Relaxed point defects in Ga4SnO8 (C2/m)

Each is one defect in a periodic cell, named by the atoms that it adds and removes. Nearby atoms may have rearranged, and its site needn't be the most stable one. Unless it was free, the lattice is the bulk crystal's, which may come from another functional.

One O vacancy (Ga20O39Sn5, charge +2), loosely relaxed in r2SCAN:
64
Lattice="-5.3541 0 7.9573 -6.0663 7.7319 -0.0532 -6.0663 -7.7319 -0.0532" pbc="T T T"
Sn -12.142 0.003 -0.027
O -7.305 -3.048 0.538
O -7.31 3.048 0.538
O -7.297 -6.193 0.63
O -7.248 0.001 0.573
O -7.299 6.198 0.629
O -5.224 -4.562 1.691
O -5.235 4.565 1.693
O -5.198 -1.541 1.787
O -11.21 0.001 1.834
O -5.201 1.543 1.787
Ga -8.065 -3.098 2.223
Ga -8.074 0 2.249
Ga -8.066 3.098 2.224
Ga -8.068 -6.19 2.318
Ga -8.067 6.193 2.319
O -9.022 -4.646 2.47
O -9.044 -1.551 2.467
O -9.044 1.551 2.472
O -9.018 4.648 2.475
O -2.959 0.001 2.586
Ga -10.94 -1.693 2.69
Ga -10.94 1.695 2.689
Ga -4.864 -3.064 2.877
Ga -4.879 0.001 2.89
Ga -4.867 3.067 2.876
O -6.77 -3.125 3.577
O -12.748 -1.469 3.569
O -6.772 0 3.619
O -12.747 1.473 3.568
O -6.771 3.126 3.579
O -10.728 -3.097 4.163
O -10.729 3.097 4.164
O -4.709 -1.524 4.31
O -4.71 1.522 4.308
Ga -12.615 -3.066 4.938
Ga -6.603 -1.604 4.903
Ga -6.602 1.605 4.904
Ga -12.616 3.065 4.937
Ga -12.777 -0.001 5.024
O -8.491 -1.529 5.345
O -8.463 -4.659 5.368
O -14.6 0 5.401
O -8.488 1.533 5.351
O -8.461 4.659 5.373
Ga -9.431 -3.08 5.53
Ga -9.432 3.081 5.531
Ga -9.474 -6.163 5.592
Ga -9.474 6.163 5.594
O -12.318 -4.628 6.025
O -12.164 -1.49 6.013
O -12.165 1.488 6.012
O -12.327 4.629 6.025
O -6.568 -0.001 6.265
Ga -8.519 0.001 6.381
O -10.299 -6.211 7.246
O -10.219 -3.106 7.205
O -10.223 3.109 7.204
O -10.304 6.209 7.247
O -10.032 0.001 7.394
Sn -11.488 -4.615 7.848
Sn -11.494 4.613 7.847
Sn -11.362 -1.532 7.891
Sn -11.364 1.535 7.891

One Ga vacancy (Ga19O40Sn5, charge -3), loosely relaxed in r2SCAN:
64
Lattice="-5.3541 0 7.9573 -6.0663 7.7319 -0.0532 -6.0663 -7.7319 -0.0532" pbc="T T T"
Sn -6.066 -4.59 -0.054
Sn -6.067 -1.43 -0.053
Sn -6.066 1.428 -0.053
Sn -6.066 4.592 -0.054
Sn 0 -0.002 0
O -7.291 -6.153 0.581
O -7.264 -3.047 0.615
O -7.303 -0.001 0.584
O -7.263 3.047 0.614
O -7.293 6.153 0.581
O -11.368 0 1.704
O -5.187 -4.641 1.761
O -5.143 -1.587 1.803
O -5.143 1.587 1.803
O -5.187 4.641 1.762
Ga -8.112 -6.154 2.247
Ga -8.112 6.154 2.248
Ga -8.067 -2.928 2.289
Ga -8.066 2.927 2.288
O -8.995 -4.555 2.452
O -2.975 0 2.502
O -8.994 4.554 2.452
O -9.092 -1.472 2.624
O -9.092 1.471 2.624
Ga -10.983 -1.541 2.826
Ga -10.983 1.54 2.826
Ga -4.832 -3.111 2.913
Ga -4.951 0 2.851
Ga -4.832 3.111 2.914
O -12.877 -1.577 3.542
O -12.877 1.578 3.542
O -6.727 -3.094 3.606
O -6.727 3.094 3.605
O -6.737 0 3.728
Ga -8.744 0 3.919
O -10.754 -0.001 4.118
O -10.761 -3.095 4.245
O -10.761 3.093 4.244
O -4.613 -1.577 4.308
O -4.614 1.575 4.308
Ga -12.656 -3.111 4.937
Ga -12.657 3.11 4.937
Ga -6.507 -1.541 5.026
Ga -12.536 -0.001 4.999
Ga -6.508 1.54 5.026
O -8.396 -1.471 5.22
O -8.396 1.471 5.22
O -14.512 -0.001 5.347
O -8.494 -4.555 5.398
O -8.493 4.554 5.398
Ga -9.376 -6.155 5.602
Ga -9.421 -2.926 5.561
Ga -9.421 2.925 5.561
Ga -9.376 6.154 5.602
O -12.345 -1.587 6.048
O -12.344 1.586 6.048
O -12.3 -4.642 6.089
O -6.12 -0.001 6.146
O -12.3 4.64 6.089
O -10.223 -3.046 7.235
O -10.224 3.045 7.235
O -10.196 -6.155 7.268
O -10.184 -0.001 7.268
O -10.195 6.153 7.268

One Ga vacancy (Ga19O40Sn5, charge -2, atomic moments summing to 0.8 μB), loosely relaxed in r2SCAN:
64
Lattice="-5.3541 0 7.9573 -6.0663 7.7319 -0.0532 -6.0663 -7.7319 -0.0532" pbc="T T T"
Sn -6.067 -4.637 -0.054
Sn -6.066 -1.559 -0.054
Sn -6.066 4.638 -0.054
Sn -0.001 -0.001 0
O -7.193 0.001 0.533
O -7.3 -6.169 0.591
O -7.284 -3.084 0.622
O -7.281 3.084 0.62
O -7.3 6.169 0.591
O -11.359 0 1.701
O -5.189 -4.641 1.76
O -5.165 -1.586 1.786
O -5.163 1.585 1.786
O -5.188 4.641 1.76
Ga -8.109 -6.163 2.264
Ga -8.081 -2.954 2.311
Ga -8.08 2.952 2.309
Ga -8.108 6.161 2.264
O -9.007 -4.571 2.46
O -2.989 -0.001 2.503
O -9.006 4.57 2.459
O -9.071 -1.462 2.6
O -9.071 1.459 2.597
Ga -10.973 -1.538 2.819
Ga -10.973 1.537 2.819
Ga -4.843 -3.11 2.915
Ga -4.955 -0.001 2.861
Ga -4.844 3.109 2.915
O -6.733 -3.094 3.613
O -12.867 -1.569 3.556
O -12.867 1.569 3.556
O -6.733 3.094 3.611
O -6.75 -0.001 3.721
Ga -8.744 0 3.917
O -10.74 -0.001 4.125
O -10.757 -3.094 4.239
O -10.756 3.093 4.237
O -4.624 -1.57 4.296
O -4.624 1.568 4.296
Ga -12.645 -3.109 4.937
Ga -12.646 3.108 4.937
Ga -6.518 -1.538 5.032
Ga -12.533 0 4.985
Ga -6.517 1.537 5.032
O -8.418 -1.461 5.246
O -8.417 1.461 5.243
O -14.499 0 5.348
O -8.482 -4.572 5.392
O -8.481 4.572 5.391
Ga -9.406 -2.953 5.539
Ga -9.405 2.953 5.537
Ga -9.382 -6.163 5.585
Ga -9.381 6.163 5.585
O -12.301 -4.641 6.091
O -12.321 -1.582 6.065
O -6.13 -0.001 6.148
O -12.319 1.581 6.065
O -12.3 4.64 6.091
O -10.205 -3.085 7.227
O -10.204 3.084 7.227
O -10.19 -6.17 7.259
O -10.283 -0.002 7.329
O -10.188 6.169 7.259
Sn -11.418 1.557 7.902

One Sn vacancy (Ga20O40Sn4, charge -4), loosely relaxed in r2SCAN:
64
Lattice="-5.3541 0 7.9573 -6.0663 7.7319 -0.0532 -6.0663 -7.7319 -0.0532" pbc="T T T"
Sn -6.065 -4.844 -0.053
Sn -6.066 -1.581 -0.052
Sn -6.066 1.588 -0.052
O -7.543 -5.997 0.546
O -7.54 6.008 0.545
O -7.253 -3.105 0.598
O -7.27 0.004 0.576
O -7.253 3.114 0.597
O -5.223 -4.632 1.807
O -5.174 -1.544 1.764
O -11.336 0.005 1.801
O -5.176 1.552 1.765
O -5.224 4.641 1.807
Ga -8.043 -6.188 2.231
Ga -8.09 0.004 2.233
Ga -8.044 6.197 2.23
Ga -8.055 -3.112 2.252
Ga -8.054 3.119 2.251
O -9.038 -4.621 2.537
O -9.018 -1.556 2.459
O -9.017 1.564 2.459
O -9.037 4.629 2.533
O -2.956 0.005 2.555
Ga -10.961 -1.495 2.781
Ga -10.961 1.505 2.781
Ga -4.866 -3.096 2.905
Ga -4.858 0.003 2.903
Ga -4.868 3.104 2.905
O -6.764 0.002 3.536
O -6.754 -3.073 3.606
O -12.847 -1.555 3.591
O -12.846 1.563 3.593
O -6.755 3.08 3.607
O -10.731 -3.074 4.245
O -10.73 3.079 4.244
O -4.637 -1.555 4.259
O -10.72 0.002 4.315
O -4.638 1.562 4.259
Ga -12.619 -3.097 4.946
Ga -12.627 0.003 4.948
Ga -12.616 3.104 4.947
Ga -6.523 -1.497 5.067
Ga -6.522 1.505 5.071
O -8.446 -4.622 5.319
O -14.528 0.004 5.297
O -8.448 4.629 5.314
O -8.467 -1.557 5.393
O -8.466 1.564 5.393
Ga -9.441 -6.188 5.622
Ga -9.43 -3.113 5.599
Ga -9.394 0.004 5.618
Ga -9.429 3.119 5.599
Ga -9.441 6.197 5.622
O -12.263 -4.632 6.046
O -6.148 0.002 6.048
O -12.259 4.641 6.044
O -12.308 -1.546 6.086
O -12.308 1.551 6.087
O -9.946 -6.002 7.306
O -10.232 -3.106 7.253
O -10.215 0.003 7.275
O -10.231 3.109 7.253
O -9.941 6.004 7.307
Sn -11.417 4.85 7.903

One Sn vacancy (Ga20O40Sn4, charge -3, atomic moments summing to 0.8 μB), loosely relaxed in r2SCAN:
64
Lattice="-5.3541 0 7.9573 -6.0663 7.7319 -0.0532 -6.0663 -7.7319 -0.0532" pbc="T T T"
Sn -6.064 -4.831 -0.053
Sn -6.065 -1.583 -0.053
Sn -6.066 1.59 -0.052
Sn -6.066 4.837 -0.053
O -7.527 -6.018 0.536
O -7.521 6.034 0.535
O -7.253 -3.111 0.595
O -7.262 0.004 0.585
O -7.254 3.118 0.596
O -5.217 -4.633 1.805
O -5.187 -1.541 1.776
O -11.338 0.005 1.773
O -5.186 1.549 1.776
O -5.219 4.642 1.806
Ga -8.055 -6.188 2.222
Ga -8.064 -3.113 2.245
Ga -8.067 0.003 2.245
Ga -8.064 3.121 2.246
Ga -8.055 6.198 2.219
O -9.041 -4.628 2.536
O -9.019 -1.547 2.452
O -9.019 1.554 2.453
O -9.041 4.636 2.532
O -2.96 0.004 2.556
Ga -10.946 -1.524 2.803
Ga -10.945 1.532 2.803
Ga -4.871 -3.093 2.904
Ga -4.855 0.004 2.906
Ga -4.872 3.101 2.904
O -6.76 -3.078 3.602
O -12.832 -1.538 3.565
O -6.766 0.004 3.579
O -12.831 1.546 3.565
O -6.761 3.085 3.603
O -10.724 -3.078 4.249
O -10.723 3.084 4.249
O -4.653 -1.538 4.287
O -10.719 0.003 4.275
O -4.653 1.545 4.286
Ga -12.614 -3.093 4.947
Ga -12.629 0.003 4.946
Ga -12.612 3.1 4.948
Ga -6.539 -1.526 5.046
Ga -6.538 1.534 5.047
O -8.443 -4.628 5.319
O -14.524 0.004 5.295
O -8.444 4.634 5.315
O -8.464 -1.546 5.4
O -8.464 1.552 5.401
Ga -9.429 -6.189 5.631
Ga -9.42 -3.113 5.605
Ga -9.419 0.003 5.608
Ga -9.421 3.119 5.607
Ga -9.428 6.197 5.629
O -12.266 -4.633 6.046
O -12.266 4.641 6.046
O -12.299 -1.542 6.076
O -6.144 0.003 6.075
O -12.298 1.548 6.076
O -9.965 -6.028 7.315
O -10.232 -3.111 7.255
O -10.223 0.003 7.268
O -10.232 3.117 7.256
O -9.959 6.025 7.314

One interstitial Sn atom (Ga20O40Sn6, charge +4), loosely relaxed in r2SCAN:
66
Lattice="-5.3541 0 7.9573 -6.0663 7.7319 -0.0532 -6.0663 -7.7319 -0.0532" pbc="T T T"
Sn -12.073 0.019 0.006
Sn -6.158 1.555 -0.004
Sn -6.162 4.631 -0.002
Sn -6.002 -1.57 0.061
O -7.409 -6.102 0.6
O -7.413 -3.176 0.603
O -7.24 -0.038 0.644
O -7.245 6.223 0.645
O -7.299 3.092 0.666
Ga -9.34 -2.783 0.917
Ga -3.267 1.241 0.977
O -5.085 1.509 1.742
O -5.089 4.679 1.742
O -5.355 -4.635 1.782
O -11.283 0.041 1.827
O -9.228 -4.64 1.908
O -5.212 -1.588 1.881
O -9.084 -1.582 2.321
Ga -8.045 -0.078 2.331
Ga -8.047 6.263 2.333
Sn -7.331 -4.626 2.409
O -3.016 0.036 2.377
Ga -8.087 3.09 2.353
O -8.992 1.51 2.507
O -8.987 4.672 2.509
Ga -4.765 -3.057 3.034
Ga -10.911 -1.481 2.984
Ga -4.843 -0.065 3.037
Ga -10.841 1.511 2.977
Ga -4.879 3.094 2.998
O -12.803 -1.524 3.638
O -12.745 1.682 3.634
O -6.719 3.094 3.614
O -6.677 -3.213 3.692
O -6.735 -0.021 3.69
O -10.683 -3.09 4.219
O -10.687 0.01 4.34
O -4.616 1.543 4.273
O -10.595 3.094 4.272
O -4.613 -1.556 4.394
Ga -12.576 -3.059 4.979
Ga -12.607 -0.017 5.018
Ga -6.508 1.51 5.035
Ga -6.538 -1.537 5.066
Ga -12.517 3.092 5.099
O -8.425 -4.638 5.313
O -8.422 -1.52 5.415
O -14.488 -0.025 5.365
O -8.366 1.544 5.535
O -8.365 4.641 5.539
Ga -9.358 -6.199 5.562
Ga -9.359 -3.076 5.564
Ga -9.368 0.02 5.685
Ga -9.34 3.093 5.659
Ga -9.367 6.165 5.689
O -12.21 -4.64 6
O -12.234 1.521 6.12
O -12.232 4.662 6.121
O -12.127 -1.519 6.153
O -6.063 -0.032 6.205
O -10.131 -6.212 7.286
O -10.126 -3.067 7.288
O -10.15 3.094 7.368
O -9.916 0.163 7.509
O -9.913 6.02 7.512
Sn -11.319 -4.636 7.734

One interstitial Sn atom (Ga20O40Sn6, charge +2), loosely relaxed in r2SCAN:
66
Lattice="-5.3541 0 7.9573 -6.0663 7.7319 -0.0532 -6.0663 -7.7319 -0.0532" pbc="T T T"
Sn -5.944 -1.537 -0.051
Sn -5.945 -4.646 -0.05
Sn -0.028 0.015 0.005
Sn -6.091 1.535 -0.047
Sn -9.44 -3.084 0.073
O -7.242 -6.141 0.6
O -7.24 -0.04 0.599
O -7.394 3.024 0.625
O -7.398 6.258 0.623
O -7.07 -3.091 0.744
O -5.198 4.643 1.636
O -11.267 -0.039 1.705
O -5.092 -4.66 1.774
O -5.093 -1.525 1.773
O -5.198 1.591 1.76
Ga -8.055 -6.162 2.261
O -9.031 -4.583 2.345
O -9.034 -1.6 2.336
Ga -8.055 -0.023 2.258
Ga -8.112 3.054 2.341
Ga -8.117 6.227 2.337
Ga -7.94 -3.091 2.428
O -9.033 1.494 2.526
O -2.968 0.055 2.579
O -8.997 4.639 2.555
Ga -10.944 1.513 2.83
Ga -4.832 -3.093 2.868
Ga -10.955 -1.543 2.859
Ga -4.879 0.035 2.881
Ga -4.884 3.095 2.914
O -12.834 -1.567 3.585
O -6.758 0.004 3.608
O -12.823 1.546 3.556
O -6.765 3.117 3.641
O -6.669 -3.091 3.674
O -10.717 -3.09 4.166
O -10.74 -0.014 4.225
O -10.752 3.088 4.214
O -4.684 -1.536 4.266
O -4.675 1.563 4.278
Ga -12.631 3.057 4.941
Ga -12.608 -3.091 4.968
Ga -6.559 -1.506 4.995
Ga -12.612 -0.021 4.983
Ga -6.545 1.571 5.039
O -8.479 -4.652 5.269
O -8.476 -1.528 5.261
O -14.515 -0.017 5.37
O -8.449 1.571 5.421
Ga -9.399 -3.088 5.527
Ga -9.477 3.067 5.514
O -8.489 4.642 5.503
Ga -9.475 6.218 5.51
Ga -9.416 -6.197 5.552
Ga -9.414 0.017 5.552
O -12.268 -4.609 6.113
O -12.265 -1.572 6.111
O -6.221 0.004 6.129
O -12.276 1.546 6.073
O -12.454 4.641 6.051
O -10.173 -6.226 7.24
O -10.116 -3.092 7.226
O -10.17 0.042 7.241
O -10.306 3.185 7.225
O -10.308 6.1 7.221
Sn -11.788 4.643 7.891

One interstitial Sn atom (Ga20O40Sn6, charge +3, atomic moments summing to 0.9 μB), loosely relaxed in r2SCAN:
66
Lattice="-5.3541 0 7.9573 -6.0663 7.7319 -0.0532 -6.0663 -7.7319 -0.0532" pbc="T T T"
Sn -6.074 -7.715 -0.039
Sn -6.07 1.533 -0.04
Sn -9.502 -3.086 0.141
O -7.253 -6.154 0.586
O -7.269 -3.091 0.646
O -7.251 -0.026 0.584
O -7.377 3.024 0.628
O -7.38 6.258 0.627
O -5.141 4.642 1.603
O -11.268 -0.034 1.716
O -5.176 -4.626 1.778
O -5.178 -1.553 1.778
O -5.2 1.585 1.769
Ga -8.065 -6.169 2.246
O -9.044 -1.618 2.244
Ga -8.064 -0.013 2.242
O -9.044 -4.566 2.252
Ga -8.11 3.053 2.34
Ga -8.114 6.228 2.338
Ga -7.935 -3.093 2.455
O -9.049 1.504 2.506
O -2.983 0.047 2.56
O -8.995 4.64 2.571
Ga -10.955 1.53 2.824
Ga -4.824 -3.09 2.883
Ga -10.95 -1.526 2.879
Ga -4.889 0.021 2.879
Ga -4.884 3.077 2.933
O -12.831 -1.579 3.583
O -6.771 -0.002 3.606
O -12.835 1.554 3.553
O -6.764 3.129 3.639
O -6.668 -3.09 3.682
O -10.702 -3.091 4.15
O -10.732 -0.007 4.221
O -10.733 3.097 4.216
O -4.664 -1.545 4.271
O -4.67 1.556 4.275
Ga -12.629 3.057 4.939
Ga -12.592 -3.09 4.97
Ga -6.556 -1.507 4.993
Ga -12.603 -0.005 4.979
Ga -6.537 1.556 5.038
O -8.481 -4.646 5.258
O -8.477 -1.537 5.253
O -14.502 -0.01 5.371
O -8.436 1.562 5.423
Ga -9.407 -3.09 5.544
Ga -9.459 3.06 5.518
Ga -9.456 6.223 5.518
Ga -9.414 -6.196 5.558
Ga -9.41 0.013 5.559
O -8.462 4.641 5.663
O -12.42 4.64 6.042
O -12.256 -4.618 6.093
O -12.254 -1.561 6.09
O -6.173 -0.018 6.129
O -12.233 1.568 6.073
O -10.165 -6.22 7.25
O -10.152 -3.091 7.24
O -10.162 0.037 7.25
O -10.224 3.21 7.272
O -10.226 6.074 7.271
Sn -11.327 -4.657 7.89
Sn -11.326 -1.525 7.889
Sn -11.805 4.641 7.888

O in place of one Ga atom (Ga19O41Sn5, charge +1, atomic moments summing to 1.7 μB), loosely relaxed in r2SCAN:
65
Lattice="-5.3541 0 7.9573 -6.0663 7.7319 -0.0532 -6.0663 -7.7319 -0.0532" pbc="T T T"
Sn -5.982 4.649 -0.034
O -7.329 -0.006 0.416
O -7.29 -6.172 0.577
O -7.27 -3.086 0.6
O -7.184 3.133 0.639
O -7.256 6.163 0.578
O -11.332 -0.008 1.733
O -5.194 -4.639 1.782
O -5.224 -1.54 1.78
O -5.21 1.529 1.791
O -5.019 4.707 1.766
O -9.199 1.68 2.2
Ga -8.051 6.184 2.245
Ga -8.053 -6.177 2.263
Ga -7.992 -3.103 2.279
Ga -8.054 3.104 2.266
O -9.006 -4.623 2.489
O -2.939 0.002 2.486
O -9.029 4.655 2.47
O -8.83 -1.426 2.64
O -7.983 -0.237 2.569
Ga -4.818 -0.014 2.846
Ga -4.856 -3.085 2.911
Ga -10.967 -1.492 2.87
Ga -10.982 1.524 2.871
Ga -4.856 3.106 2.876
O -12.836 -1.559 3.563
O -6.967 -0.179 3.56
O -12.841 1.543 3.58
O -6.748 3.097 3.609
O -6.741 -3.12 3.654
O -10.715 -3.076 4.213
O -10.719 -0.001 4.224
O -10.734 3.092 4.228
O -4.706 -1.502 4.277
O -4.729 1.491 4.269
Ga -12.636 -3.065 4.941
Ga -12.622 0.003 4.969
Ga -12.628 3.07 4.969
Ga -6.56 -1.635 5.092
Ga -6.562 1.616 5.065
O -14.53 0.004 5.293
O -8.468 1.556 5.261
O -8.478 -4.658 5.384
O -8.455 -1.58 5.427
O -8.476 4.646 5.366
Ga -9.424 6.197 5.548
Ga -9.442 -6.201 5.553
Ga -9.436 -3.111 5.586
Ga -9.389 -0.009 5.564
Ga -9.431 3.095 5.569
O -12.296 -4.592 6.075
O -12.272 -1.542 6.057
O -6.276 0.004 6.075
O -12.276 1.54 6.077
O -12.247 4.588 6.106
O -10.249 -6.19 7.214
O -10.164 0.007 7.242
O -10.216 6.222 7.215
O -10.202 -3.106 7.266
O -10.156 3.081 7.266
Sn -11.419 -4.636 7.901
Sn -11.397 -1.544 7.884
Sn -5.376 0.005 7.938
Sn -11.399 1.552 7.902

O in place of one Ga atom (Ga19O41Sn5, charge -1), loosely relaxed in r2SCAN:
65
Lattice="-5.3541 0 7.9573 -6.0663 7.7319 -0.0532 -6.0663 -7.7319 -0.0532" pbc="T T T"
Sn -12.122 -0.003 -0.102
Sn -6.127 1.527 -0.032
Sn -6.066 4.644 -0.042
O -7.379 -0.038 0.393
O -7.308 -3.092 0.542
O -7.283 -6.179 0.58
O -7.267 3.117 0.637
O -7.282 6.186 0.601
O -11.311 0.009 1.733
O -5.297 -4.599 1.788
O -5.179 -1.545 1.754
O -5.205 1.55 1.769
O -5.109 4.696 1.762
Ga -7.983 -3.144 2.243
O -7.851 -0.596 2.225
Ga -8.045 -6.201 2.271
Ga -8.112 3.016 2.301
Ga -8.104 6.178 2.258
O -9.008 -4.646 2.45
O -8.907 -1.508 2.4
O -2.975 0.007 2.512
O -9.031 4.632 2.457
O -9.108 1.626 2.652
Ga -10.895 1.575 2.822
Ga -4.852 -3.079 2.902
Ga -10.987 -1.487 2.859
Ga -4.91 -0.002 2.878
Ga -4.857 3.108 2.87
O -6.767 -3.072 3.633
O -12.861 -1.557 3.552
O -12.819 1.547 3.57
O -6.725 3.126 3.606
O -6.692 -0.028 3.732
O -10.681 -3.045 4.186
O -10.756 -0.031 4.234
O -4.629 -1.569 4.285
O -4.641 1.566 4.267
O -10.775 3.159 4.275
Ga -12.619 -3.098 4.922
Ga -6.539 -1.523 5.017
Ga -12.621 0.006 4.967
Ga -6.563 1.551 4.976
Ga -12.622 3.115 4.967
O -14.528 0.004 5.336
O -8.468 -4.626 5.384
O -8.459 -1.527 5.365
O -8.451 4.626 5.409
Ga -9.412 0.028 5.531
O -8.441 1.573 5.473
Ga -9.428 -6.179 5.576
Ga -9.419 -3.068 5.573
Ga -9.448 3.094 5.58
Ga -9.408 6.179 5.581
O -12.234 -4.634 6.038
O -12.27 -1.571 6.029
O -6.192 0.02 6.148
O -12.302 1.563 6.065
O -12.32 4.666 6.097
O -10.199 -3.075 7.247
O -10.212 0.015 7.216
O -10.195 -6.174 7.264
O -10.243 3.083 7.26
O -10.199 6.183 7.253
Sn -11.419 -4.62 7.886
Sn -11.435 -1.53 7.891

O in place of one Ga atom (Ga19O41Sn5, charge -3), loosely relaxed in r2SCAN:
65
Lattice="-5.3541 0 7.9573 -6.0663 7.7319 -0.0532 -6.0663 -7.7319 -0.0532" pbc="T T T"
Sn -6.082 -1.495 0.025
Sn -5.992 1.585 -0.009
Sn -6.005 4.669 -0.036
O -7.248 3.135 0.542
O -7.342 6.175 0.53
O -7.377 -6.152 0.569
O -7.338 -3.049 0.561
O -7.278 0.059 0.655
O -5.307 -4.566 1.721
O -5.239 -1.515 1.838
O -11.508 0.011 1.759
O -5.199 1.559 1.839
O -5.233 4.653 1.826
O -9.114 1.671 2.035
Ga -8.102 3.151 2.183
Ga -8.071 6.2 2.244
Ga -8.014 -6.183 2.331
Ga -8.095 -3.105 2.259
O -9.111 -1.62 2.266
O -9.091 4.68 2.316
Ga -8.322 0.039 2.383
O -9.034 -4.658 2.486
O -2.961 0.018 2.522
Ga -10.958 1.602 2.794
Ga -4.892 -3.072 2.89
Ga -4.881 3.107 2.917
Ga -11.023 -1.49 2.984
Ga -4.903 0.023 2.961
O -12.888 -1.839 3.469
O -12.768 1.753 3.527
O -6.815 -3.036 3.628
O -6.88 0.03 3.624
O -6.876 3.017 3.593
O -10.04 0.147 3.739
O -10.645 3.206 4.093
O -10.737 -3.25 4.243
O -4.697 -1.496 4.292
O -4.723 1.549 4.314
Ga -12.766 -3.158 4.857
Ga -12.591 3.049 4.938
Ga -6.615 -1.553 5.02
Ga -6.698 1.526 5.009
O -11.334 -0.959 5.216
O -8.5 -1.55 5.435
O -14.565 0.029 5.416
O -8.571 4.609 5.418
O -8.434 -4.658 5.496
O -8.566 1.536 5.512
Ga -9.443 -6.211 5.585
Ga -9.451 -3.1 5.588
Ga -9.656 -0.017 5.581
Ga -9.405 6.236 5.58
Ga -9.628 3.035 5.668
O -12.38 -4.647 6.042
O -11.609 1.826 6
O -12.201 4.641 6.047
O -12.295 -1.68 6.106
O -6.276 0.003 6.116
O -10.299 -6.145 7.252
O -10.247 -3.074 7.266
O -10.231 6.251 7.271
O -10.13 -0.017 7.428
O -10.001 3.209 7.488
Sn -11.51 -4.603 7.864
Sn -5.434 0.027 7.945

O in place of one Ga atom (Ga19O41Sn5, charge -5), loosely relaxed in r2SCAN:
65
Lattice="-5.3541 0 7.9573 -6.0663 7.7319 -0.0532 -6.0663 -7.7319 -0.0532" pbc="T T T"
Sn -6.039 1.571 -0.051
Sn -5.906 4.679 -0.017
O -7.19 3.177 0.543
O -7.35 -6.19 0.591
O -7.377 0.088 0.631
O -7.243 6.184 0.552
O -7.403 -3.118 0.68
O -5.298 -4.515 1.706
O -5.353 -1.513 1.721
O -11.464 0.035 1.783
O -5.206 1.514 1.782
O -9.144 1.729 1.833
O -5.204 4.664 1.871
Ga -8.131 3.172 2.143
O -9.086 4.725 2.233
Ga -8.04 -6.204 2.332
Ga -8.136 -3.125 2.35
Ga -8.013 6.203 2.274
O -9.115 -1.603 2.407
Ga -8.371 0.122 2.392
O -9.076 -4.696 2.484
O -2.966 -0.01 2.462
Ga -10.952 1.692 2.759
Ga -4.895 -2.995 2.882
Ga -4.943 -0.043 2.922
Ga -4.948 3.035 2.889
Ga -10.978 -1.4 3.11
O -12.849 -1.767 3.537
O -12.784 1.772 3.5
O -6.925 0.08 3.604
O -6.946 2.978 3.556
O -6.832 -3.087 3.67
O -9.934 0.387 3.694
O -10.654 3.208 4.055
O -4.749 -1.5 4.177
O -10.85 -3.608 4.319
O -4.772 1.473 4.275
Ga -12.705 -3.143 4.925
Ga -12.657 3.082 4.938
Ga -6.478 -1.565 5.045
Ga -6.714 1.509 4.999
O -10.778 -1.41 5.075
O -8.623 4.588 5.224
O -14.575 0.174 5.363
Ga -9.514 -6.109 5.539
O -8.495 -4.549 5.49
Ga -9.584 -2.921 5.524
O -8.309 -1.547 5.526
Ga -9.571 -0.064 5.512
O -8.558 1.531 5.596
Ga -9.623 3.053 5.607
Ga -14.771 -1.476 5.982
O -11.727 1.819 5.978
O -12.474 -4.696 6.089
O -6.188 0.014 6.133
O -12.08 4.633 6.074
O -12.955 -1.85 6.393
O -10.388 -3.05 7.231
O -10.294 -6.094 7.252
O -10.269 -0.042 7.322
O -9.984 3.173 7.446
O -10.063 6.269 7.353
Sn -11.414 -7.698 7.898
Sn -11.566 -4.589 7.884
Sn -11.63 -1.503 7.857

O in place of one Ga atom (Ga19O41Sn5, charge +2, atomic moments summing to 0.8 μB), loosely relaxed in r2SCAN:
65
Lattice="-5.3541 0 7.9573 -6.0663 7.7319 -0.0532 -6.0663 -7.7319 -0.0532" pbc="T T T"
Sn -6.019 -4.623 -0.05
Sn -6.011 1.572 -0.051
Sn -5.975 4.638 -0.031
O -7.368 0.002 0.357
O -7.271 -6.152 0.574
O -7.229 -3.088 0.611
O -7.175 3.129 0.638
O -7.259 6.162 0.567
O -11.35 -0.007 1.741
O -5.188 -4.638 1.804
O -5.257 -1.503 1.813
O -5.244 1.512 1.817
O -5.072 4.701 1.785
O -9.25 1.765 2.164
Ga -8.036 6.187 2.238
Ga -8.033 -6.168 2.257
Ga -7.961 -3.151 2.28
Ga -8.038 3.136 2.26
O -9.021 -4.633 2.477
O -8.867 -1.471 2.499
O -8.068 -0.299 2.528
O -2.907 0.011 2.481
O -9.031 4.676 2.471
Ga -4.851 -3.085 2.937
Ga -11.026 -1.501 2.88
Ga -4.74 0.005 2.86
Ga -10.992 1.512 2.895
Ga -4.873 3.115 2.893
O -7.091 -0.301 3.424
O -12.851 -1.554 3.586
O -12.835 1.547 3.592
O -6.758 3.094 3.623
O -6.737 -3.126 3.666
O -10.721 -3.066 4.222
O -10.711 -0.013 4.223
O -10.737 3.086 4.249
O -4.725 -1.484 4.279
O -4.735 1.482 4.274
Ga -12.639 -3.05 4.959
Ga -12.631 0.003 4.989
Ga -12.621 3.057 4.985
Ga -6.551 -1.663 5.135
Ga -6.539 1.666 5.117
O -14.532 0.002 5.29
O -8.444 1.55 5.255
O -8.471 -4.663 5.367
O -8.452 -1.572 5.372
O -8.471 4.657 5.364
Ga -9.434 -6.201 5.558
Ga -9.42 -3.115 5.572
Ga -9.383 -0.004 5.568
Ga -9.41 3.098 5.559
Ga -9.428 6.199 5.552
O -12.274 -4.561 6.099
O -12.26 -1.528 6.08
O -6.287 0.008 6.053
O -12.266 1.525 6.096
O -12.256 4.572 6.126
O -10.251 -6.197 7.211
O -10.231 6.22 7.211
O -10.153 -3.089 7.271
O -10.14 0.013 7.26
O -10.123 3.079 7.267
Sn -11.358 -1.55 7.89
Sn -5.382 0.006 7.938
